Relaxed crystal structures

Ni2P2O7 (P21/c), relaxed in r2SCAN+U:
{"group": "P2_1/c", "cell": {"a": 6.947, "b": 8.281, "c": 8.991, "beta": 113.72}, "sites": [["Ni", "4e", 0.2304, 0.9256, 0.1089], ["Ni", "4e", 0.6938, 0.4411, 0.822], ["P", "4e", 0.9395, 0.7706, 0.7563], ["P", "4e", 0.5297, 0.7749, 0.4659], ["O", "4e", 0.7499, 0.8333, 0.5956], ["O", "4e", 0.3783, 0.7642, 0.5505], ["O", "4e", 0.1216, 0.7617, 0.7019], ["O", "4e", 0.9766, 0.9058, 0.8803], ["O", "4e", 0.8825, 0.6121, 0.8074], ["O", "4e", 0.4757, 0.9117, 0.3419], ["O", "4e", 0.5523, 0.6116, 0.396]]}

NiMnO2F2 (Cmmm), relaxed in r2SCAN+U:
{"group": "Cmmm", "cell": {"a": 6.3, "b": 6.677, "c": 2.89}, "sites": [["Mn", "2a", 0, 0, 0], ["Ni", "2c", 0.5, 0, 0.5], ["O", "4h", 0.1907, 0, 0.5], ["F", "4i", 0, 0.2865, 0]]}

NiPdTeO6 (P42nm), relaxed in r2SCAN+U:
{"group": "P4_2nm", "cell": {"a": 4.581, "c": 9.201}, "sites": [["Ni", "2a", 0, 0, 0], ["Pd", "2a", 0, 0, 0.3327], ["Te", "2a", 0, 0, 0.6679], ["O", "4c", 0.1903, 0.1903, 0.5042], ["O", "4c", 0.1926, 0.1926, 0.829], ["O", "4c", 0.1997, 0.1997, 0.1664]]}

La2ZnNiO6 (P21/c), no spin, relaxed in r2SCAN+U:
{"group": "P2_1/n", "cell": {"a": 5.517, "b": 5.43, "c": 7.684, "beta": 90.4}, "sites": [["La", "4e", 0.9962, 0.0092, 0.2508], ["Zn", "2c", 0.5, 0, 0.5], ["Ni", "2b", 0.5, 0, 0], ["O", "4e", 0.065, 0.4974, 0.2601], ["O", "4e", 0.7285, 0.2519, 0.0352], ["O", "4e", 0.7517, 0.2683, 0.4646]]}
